Relaxed structures: amorphous Hf50La50 oxynitride with 50% N

A learned potential made each cell by melting and quenching, and DFT then relaxed it at 0 K.

A cell of the glass, with its volume free (Hf20La20N28O28), relaxed in r2SCAN+rVV10:
96
Lattice="11.5143 0 0 0 11.5143 0 0 0 11.5143" pbc="T T T"
Hf 8.551 1.129 0.135
La 5.18 1.246 0.499
Hf 4.586 4.672 0.606
O 0.93 10.685 0.633
O 9.277 5.68 0.767
N 11.247 7.973 0.845
N 8.27 10.6 0.841
O 10.5 1.1 0.887
La 5.097 8.257 0.989
O 6.297 5.566 1.283
N 2.757 8.716 1.335
La 8.667 7.651 1.596
La 10.447 10.27 1.744
N 7.307 1.455 1.945
O 1.785 1.79 1.91
La 8.11 3.978 1.86
N 4.908 3.111 2.094
La 2.755 11.073 2.068
O 3.634 5.659 2.168
Hf 11.396 1.926 2.553
Hf 7.249 11.03 2.816
La 2.043 7.111 2.93
N 5.257 10.392 2.891
O 10.007 3.269 3.005
La 2.857 3.397 3.367
N 10.969 0.286 3.613
O 7.414 6.998 3.607
N 8.756 9.579 3.602
Hf 6.053 2.237 3.782
La 5.535 5.718 3.786
O 0.251 6.117 4.099
N 7.125 3.814 4.336
O 2.717 11.386 4.53
N 0.804 2.564 4.629
N 7.232 0.563 4.713
N 3.325 8.106 4.691
Hf 4.457 9.811 4.749
N 4.379 2.562 4.992
Hf 7.966 8.334 5.042
La 9.22 2.37 5.091
Hf 9.913 10.602 5.097
N 2.915 5.025 5.197
Hf 0.799 0.687 5.315
Hf 11.234 7.577 5.322
N 0.131 9.57 5.343
N 6.13 8.937 5.699
N 9.421 7.167 6.008
La 0.666 4.518 6.053
Hf 3.711 1.128 6.329
N 5.297 6.004 6.328
Hf 3.202 6.812 6.302
N 10.436 0.69 6.391
N 4.676 10.963 6.542
Hf 6.789 11.018 6.506
Hf 4.321 4.166 6.566
La 7.813 5.256 6.585
N 8.617 9.947 6.602
O 9.949 3.927 6.667
O 1.055 7.114 6.73
O 1.894 0.621 7.122
La 1.525 9.572 7.46
Hf 5.795 8.004 7.57
O 7.55 0.918 7.775
N 4.563 2.316 7.839
N 2.987 4.993 7.974
N 3.727 7.912 8.098
Hf 9.457 11.328 8.101
N 7.395 6.986 8.236
La 9.494 7.959 8.405
N 7.386 3.909 8.453
O 11.204 10.357 8.509
O 6.221 9.754 8.571
Hf 6.351 2.316 8.918
La 9.793 3.339 9.037
La 4.141 10.66 9.335
O 8.823 9.894 9.423
O 9.947 5.763 9.508
Hf 3.195 6.378 9.491
La 2.828 3.027 9.552
O 0.496 2.841 9.672
O 9.71 1.028 9.755
O 1.969 9.961 9.753
O 1.46 7.156 10.133
La 0.559 0.515 10.266
La 7.31 5.737 10.304
O 6.865 0.876 10.414
O 5.262 3.261 10.629
Hf 7.195 9.869 10.613
O 3.138 0.96 10.656
O 4.843 6.338 10.669
O 2.76 4.793 11.06
O 8.526 3.137 11.21
La 11.358 5.756 11.273
N 7.286 7.995 11.308
N 5.194 10.19 11.288
Hf 1.376 8.802 11.406

A cell of the glass, with its volume free (Hf20La20N28O28), relaxed in r2SCAN+rVV10:
96
Lattice="11.4841 0 0 0 11.4841 0 0 0 11.4841" pbc="T T T"
O 8.942 5.642 0.005
N 10.372 9.869 0.422
N 1.196 0.094 0.48
N 2.663 8.609 0.622
Hf 11.024 2.168 0.775
N 7.544 11.271 0.76
N 6.549 2.468 0.935
N 9.247 3.104 0.922
N 7.747 8.368 0.936
O 2.972 2.513 1
La 1.777 4.856 1.036
Hf 4.726 3.425 1.156
N 4.477 5.506 1.152
La 10.283 7.633 1.211
Hf 3.032 10.481 1.177
Hf 8.229 1.403 1.926
Hf 11.401 10.709 2.025
N 10.248 0.874 2.305
O 0.635 3.195 2.26
N 4.803 9.922 2.281
La 8.189 4.85 2.378
La 3.96 7.471 2.409
Hf 6.835 9.815 2.353
O 1.932 6.381 2.697
O 9.915 6.121 2.965
N 2.035 10.583 3.118
La 2.451 1.723 3.192
O 4.438 3.1 3.227
O 7.294 0.19 3.376
N 10.872 9.182 3.457
O 8.372 2.75 3.602
N 7.063 8.723 4.163
La 10.749 2.834 4.262
O 6.816 5.103 4.271
La 6.288 2.597 4.556
La 9.156 7.712 4.605
La 0.867 6.588 4.672
La 4.232 10.226 4.747
Hf 0.842 10.115 4.842
O 3.975 7.766 4.925
La 9.032 11.131 4.924
N 11.244 0.3 5.112
N 1.535 2.623 5.085
O 4.888 0.941 5.35
La 6.037 6.784 5.479
O 10.645 5.131 5.56
N 2.296 11.096 6.199
La 3.377 3.444 6.298
N 2.001 5.428 6.322
O 9.489 9.271 6.287
N 0.96 8.549 6.452
Hf 0.874 1.309 6.623
O 8.067 6.882 6.701
N 10.517 2.594 6.776
O 7.852 0.134 6.861
O 6.715 3.105 6.987
Hf 0.421 4.325 7.127
La 8.736 4.601 7.171
La 3.247 6.989 7.43
La 5.709 0.566 7.513
O 5.276 9.546 7.542
O 4.831 5.204 7.573
La 7.615 9.256 7.75
Hf 1.691 9.956 7.786
N 1.716 2.893 7.859
La 10.497 7.9 8.035
O 4.318 2.167 8.254
N 10.951 5.621 8.434
O 0.759 0.163 8.537
La 9.279 1.376 8.482
Hf 5.602 3.691 8.743
N 2.98 8.923 8.973
O 9.563 10.593 9.29
N 9.186 3.663 9.363
O 0.435 9.072 9.484
O 6.86 2.084 9.668
N 8.59 8.096 9.652
Hf 4.85 9.466 9.672
N 6.66 10.667 9.68
La 2.522 2.142 9.938
O 2.768 6.245 9.873
N 6.608 5.074 10.061
N 5.5 7.683 10.229
Hf 10.577 4.908 10.262
Hf 11.379 10.928 10.391
O 10.511 1.244 10.529
N 4.273 3.713 10.458
Hf 1.818 7.896 10.463
Hf 4.604 5.779 10.624
Hf 7.423 7.024 10.801
O 0.503 3.601 10.93
Hf 7.847 3.583 10.85
Hf 8.457 9.89 10.929
Hf 6.152 0.635 11.043
O 4.271 11.218 10.997
O 0.31 6.512 11.244

A cell of the glass, with its volume free (Hf20La20N28O28), relaxed in r2SCAN+rVV10:
96
Lattice="11.515 0 0 0 11.515 0 0 0 11.515" pbc="T T T"
La 0.931 4.88 0.134
N 4.002 1.283 0.337
La 0.563 10.596 0.282
O 10.667 3.179 0.443
La 3.113 7.972 0.534
La 8.73 4.638 0.617
Hf 9.66 7.843 0.553
N 6.403 11.255 0.594
Hf 8.418 10.819 0.791
N 2.637 3.556 0.893
O 5.801 4.139 0.98
N 7.912 6.848 1.198
O 3.611 10.076 1.196
O 10.758 6.353 1.387
O 5.33 7.845 1.488
O 1.194 8.709 1.759
N 9.793 9.463 1.855
N 1.146 0.734 2.017
Hf 2.961 1.706 1.974
Hf 4.106 4.676 2.049
La 6.461 2.031 2.094
La 10.419 1.551 2.431
N 2.33 6.129 2.409
O 8.498 3.181 2.45
O 8.27 0.113 2.724
Hf 0.556 7.063 2.806
La 5.391 10.06 2.908
Hf 6.751 6.94 2.971
N 4.058 3.131 3.338
N 3.775 0.339 3.368
La 1.838 10.453 3.522
N 4.895 5.998 3.562
Hf 9.108 9.899 3.693
N 7.255 8.793 3.77
O 11.3 5.523 4.089
Hf 3.251 7.072 4.217
O 11.264 2.61 4.254
La 1.767 3.719 4.397
N 3.774 9.079 4.423
O 6.387 2.037 4.51
N 7.462 5.844 4.536
O 10.676 11.159 4.504
N 1.154 7.865 4.587
La 9.192 4.329 4.657
Hf 4.431 1.511 4.835
O 9.691 8.633 5.148
La 5.382 4.69 5.564
N 2.694 5.744 5.701
Hf 0.657 6.184 5.803
La 7.775 7.74 6.029
N 8.89 2.406 6.089
La 0.127 9.445 6.109
Hf 7.272 1.122 6.21
N 5.293 0.132 6.262
La 11.053 1.564 6.292
N 3.49 2.661 6.275
Hf 3.878 9.901 6.284
O 0.503 4.132 6.427
N 2.109 11.132 6.488
N 5.49 8.719 7.097
O 8.232 11.091 7.137
O 11.426 7.26 7.242
N 8.448 5.227 7.319
O 2.641 8.82 7.71
Hf 4.533 1.56 7.825
N 6.563 2.283 7.813
O 4.778 5.223 7.814
La 2.432 4.286 7.926
Hf 8.462 3.289 7.972
O 0.069 10.04 8.343
O 8.47 8.249 8.355
La 6.36 10.189 8.427
O 10.079 2.081 8.537
La 4.32 7.341 8.6
Hf 2.108 10.767 8.663
Hf 8.383 6.333 9.037
N 4.139 11.378 9.049
N 3.865 2.91 9.193
La 9.543 10.333 9.154
La 0.636 7.74 9.316
N 1.041 3.458 9.859
O 8.109 4.031 9.901
La 5.719 4.163 9.904
N 6.5 6.476 9.944
N 1.169 0.696 9.985
O 2.421 6.425 10.165
Hf 11.062 2.044 10.257
O 2.086 9.435 10.318
O 9.869 6.359 10.39
O 5.099 8.961 10.398
Hf 2.613 2.19 10.554
O 10.769 8.91 10.707
O 8.137 9.156 11.036
Hf 4.593 10.992 11.209
N 9.809 0.358 11.257
Hf 6.58 7.87 11.393

A cell of the glass, with its volume free (Hf20La20N28O28), relaxed in r2SCAN+rVV10:
96
Lattice="11.6399 0 0 0 11.6399 0 0 0 11.6399" pbc="T T T"
La 6.184 10.937 0.144
Hf 8.301 8.203 0.399
N 1.692 0.648 0.555
O 2.423 7.518 0.627
O 4.808 6.187 0.715
Hf 10.224 4.887 0.832
N 8.507 6.173 0.986
N 9.891 8.894 1.312
La 2.855 10.19 1.278
La 4.928 3.925 1.462
O 11.596 3.567 1.577
N 7.601 0.996 1.654
O 7.045 9.223 1.689
N 2.655 4.673 1.777
O 11.371 6.319 1.902
Hf 3.406 6.644 2.308
N 4.824 11.275 2.374
O 4.173 8.478 2.627
La 0.674 1.598 2.679
La 9.266 10.783 2.682
Hf 0.969 4.911 2.874
Hf 6.188 0.815 3.187
O 1.737 10.755 3.203
O 6.02 2.877 3.292
La 9.494 7.126 3.293
Hf 5.826 9.28 3.424
N 10.303 1.148 3.692
O 10.075 4.77 3.73
La 8.669 2.886 3.807
O 4.569 5.578 3.846
N 1.9 6.564 3.782
O 7.153 10.867 4.058
O 7.163 7.941 4.193
O 1.081 3.473 4.275
N 10.327 9.241 4.391
La 1.007 8.962 4.589
La 3.182 11.569 4.859
O 5.209 1.106 5.204
N 4.605 9.751 5.197
Hf 3.298 6.089 5.369
La 5.23 3.413 5.455
O 7.383 4.246 5.584
O 8.062 1.554 5.824
La 11.277 4.885 5.837
La 7.207 6.564 5.98
La 10.58 0.728 6.103
N 9.72 6.761 6.067
N 1.179 11.028 6.125
N 2.176 7.54 6.314
Hf 9.76 8.868 6.301
La 6.741 11.168 6.362
O 3.331 4.562 6.603
N 4.875 6.826 6.729
Hf 4.023 8.714 6.846
O 9.032 10.723 6.925
O 10.401 3.077 6.957
La 8.015 3.062 7.555
N 8.134 8.199 7.758
N 11.254 8.696 7.773
N 5.354 9.893 8.028
O 11.611 5.814 8.11
Hf 1.431 7.425 8.129
Hf 0.993 10.528 8.102
N 5.717 3.744 8.217
Hf 4.463 5.481 8.315
Hf 9.792 6.864 8.353
N 2.578 9.175 8.409
O 11.087 0.345 8.602
O 8.807 5.131 8.663
Hf 6.548 8.516 9.009
N 2.117 0.164 9.331
La 10.897 3.639 9.324
N 2.838 6.325 9.406
La 9.514 10.201 9.383
Hf 3.869 10.554 9.377
O 7.514 1.518 9.643
N 5.671 6.716 9.609
Hf 5.532 2.506 9.911
O 1.078 2.692 10.228
O 9.568 7.67 10.236
N 4.698 0.658 10.284
N 0.145 9.955 10.435
N 7.5 9.465 10.501
Hf 0.231 0.262 10.664
Hf 2.778 1.546 10.688
La 7.439 5.273 10.661
N 3.898 3.36 10.832
O 11.307 5.476 10.905
Hf 4.049 7.375 10.851
N 4.363 9.392 10.971
N 9.324 3.565 11.176
La 1.978 4.751 11.167
O 9.915 0.544 11.261
Hf 8.37 1.838 11.472
O 6.595 3.225 11.49
La 11.608 7.939 11.637

A cell of the glass, with its volume free (Hf20La20N28O28), relaxed in r2SCAN+rVV10:
96
Lattice="11.5679 0 0 0 11.5679 0 0 0 11.5679" pbc="T T T"
Hf 3.173 0.584 0.141
N 3.196 7.526 0.358
O 6.748 5.032 0.646
O 0.909 5.508 0.733
La 5.141 3.37 0.849
O 9.215 9.755 0.816
Hf 10.585 6.206 0.886
O 9.666 4.353 1.011
N 4.567 10.559 0.984
O 6.625 8.059 1.396
Hf 2.802 5.738 1.644
La 0.924 8.721 1.568
O 0.105 2.365 1.796
O 3.276 1.596 1.911
La 9.353 1.625 1.983
O 7.47 0.021 2.095
La 7.697 6.372 2.381
N 10.155 7.339 2.405
O 4.683 5.63 2.615
La 4.685 8.226 2.749
La 5.318 0.333 2.864
Hf 1.671 2.337 2.915
N 2.3 7.504 2.89
O 10.404 11.441 3.023
O 2.31 4.198 3.117
La 8.777 9.812 3.092
O 0.141 9.06 3.762
O 8.578 2.53 4.095
N 4.522 10.203 4.24
O 6.855 8.228 4.273
Hf 10.616 7.259 4.449
N 9.068 5.863 4.488
Hf 0.224 10.99 4.514
N 1.282 1.221 4.551
O 5.016 2.136 4.606
La 4.079 4.566 4.736
Hf 2.118 8.157 4.848
Hf 9.437 4.017 5.115
O 3.839 7.195 5.236
O 7.426 11.005 5.219
Hf 5.964 9.652 5.503
O 9.564 8.452 5.62
N 0.694 6.977 5.7
N 1.7 10.041 5.739
La 3.25 0.369 5.811
La 6.974 1.803 5.877
O 10.54 11.099 6.003
La 7.725 6.95 6.244
O 5.783 5.396 6.271
N 11.033 3.962 6.457
N 8.176 4.051 6.655
N 2.857 4.964 6.783
La 11.444 1.506 7.038
Hf 0.851 5.36 7.024
N 5.849 8.262 7.062
O 5.415 11.087 7.207
Hf 4.173 6.555 7.252
La 11.535 9.074 7.315
N 2.252 1.445 7.637
La 8.482 10.666 7.563
O 9.08 1.329 7.816
N 5.8 2.51 7.989
Hf 6.447 4.454 7.972
Hf 9.658 4.571 8.107
N 10.81 6.367 8.251
N 3.095 7.957 8.442
Hf 4.691 9.317 8.434
N 0.037 11.084 8.66
La 3.261 3.422 8.916
N 4.865 5.371 8.865
N 9.408 9.074 8.973
Hf 1.901 0.164 9.149
Hf 5.451 0.762 9.074
O 1.189 4.563 9.094
N 8.018 5.583 9.085
N 7.263 0.051 9.582
Hf 9.571 7.24 9.637
N 3.817 10.972 9.554
Hf 8.618 1.642 9.819
N 9.783 3.463 9.772
La 1.781 6.607 10.089
N 5.468 8.79 10.203
N 1.872 1.678 10.528
O 4.719 1.684 10.805
La 5.393 6.543 10.847
La 10.791 10.407 10.79
Hf 8.342 4.52 10.996
O 11.235 7.619 10.986
O 7.412 2.721 11.066
La 0.242 3.177 11.108
O 9.89 1.023 11.198
Hf 3.637 9.397 11.169
O 8.83 6.555 11.473
N 1.773 10.444 11.486
N 3.589 4.668 11.564
La 7.044 10.055 11.556

A cell of the glass, with its volume free (Hf20La20N28O28), relaxed in r2SCAN+rVV10:
96
Lattice="11.4445 0 0 0 11.4445 0 0 0 11.4445" pbc="T T T"
O 6.65 5.477 0.09
O 9.907 2.007 0.321
N 7.837 0.138 0.685
La 6.047 7.724 0.688
O 3.746 8.605 0.721
O 0.787 3.747 0.875
O 8.299 8.208 0.874
La 2.988 2.77 1.102
O 7.403 2.876 1.05
O 3.947 5.562 1.109
La 0.114 8.93 1.105
N 1.237 6.773 1.239
N 9.832 5.38 1.255
O 5.133 1.465 1.741
Hf 8.759 1.655 2.043
La 5.962 4.294 2.032
Hf 8.233 9.956 2.066
La 3.389 10.487 2.32
Hf 11.165 4.416 2.553
Hf 8.96 6.583 2.683
N 6.405 9.539 2.714
O 2.747 1.316 2.887
N 9.758 8.445 2.93
N 1.139 10.174 2.949
N 10.291 2.73 3.184
N 9.314 11.408 3.184
O 7.027 6.034 3.312
La 2.87 6.278 3.304
La 0.597 0.961 3.536
O 7.633 2.183 3.801
O 1.353 4.588 3.846
La 5.141 1.45 4.062
N 10.043 5.469 4.069
N 4.838 4.03 4.227
O 1.265 7.331 4.504
O 4.067 10.608 4.533
La 11.02 9.026 4.66
O 4.553 7.056 4.842
Hf 9.288 3.537 4.874
La 5.93 9.163 4.947
Hf 8.372 0.458 4.967
Hf 5.979 5.529 5.228
Hf 0.39 5.734 5.42
O 6.513 0.26 5.71
O 1.579 1.289 5.693
O 7.686 4.441 5.785
O 9.041 10.165 5.807
N 9.219 1.843 6.15
La 3.276 3.384 6.241
O 10.688 4.179 6.385
O 10.869 7.139 6.509
La 2.59 10.697 6.531
N 6.768 7.201 6.61
N 1.973 5.41 6.747
O 5.05 4.85 7.015
La 11.362 1.919 7.213
La 3.807 7.004 7.204
La 8.828 6.149 7.251
N 4.729 1.815 7.543
La 7.127 2.835 7.526
N 5.156 9.717 7.553
Hf 9.565 10.38 7.717
N 0.203 10.459 7.662
O 2.496 8.676 7.758
Hf 5.882 0.082 8.03
Hf 6.952 8.681 8.089
N 9.067 8.498 8.215
N 2.038 2.967 8.498
Hf 1.102 4.701 8.528
La 0.383 8.012 8.551
N 7.836 11.103 8.597
O 7.568 4.702 8.737
O 2.569 11.364 8.74
N 10.704 1.166 9.33
Hf 3.493 1.68 9.393
La 5.31 4.982 9.689
Hf 0.701 11.075 9.681
N 10.904 4.229 9.757
O 4.256 7.041 9.821
La 3.858 9.551 9.791
O 7.53 2.094 9.896
N 1.72 5.997 9.919
N 5.082 0.187 9.985
N 6.794 8.254 9.992
Hf 8.954 0.5 10.359
N 10.433 7.223 10.412
Hf 8.934 8.533 10.376
O 1.491 9.33 10.483
N 10.18 10.203 10.514
Hf 0.134 2.482 10.703
N 4.621 2.906 10.755
La 8.563 4.183 10.847
N 1.816 1.259 10.983
Hf 6.085 1.414 11.344
Hf 0.007 5.747 11.257
Hf 2.856 6.84 11.439
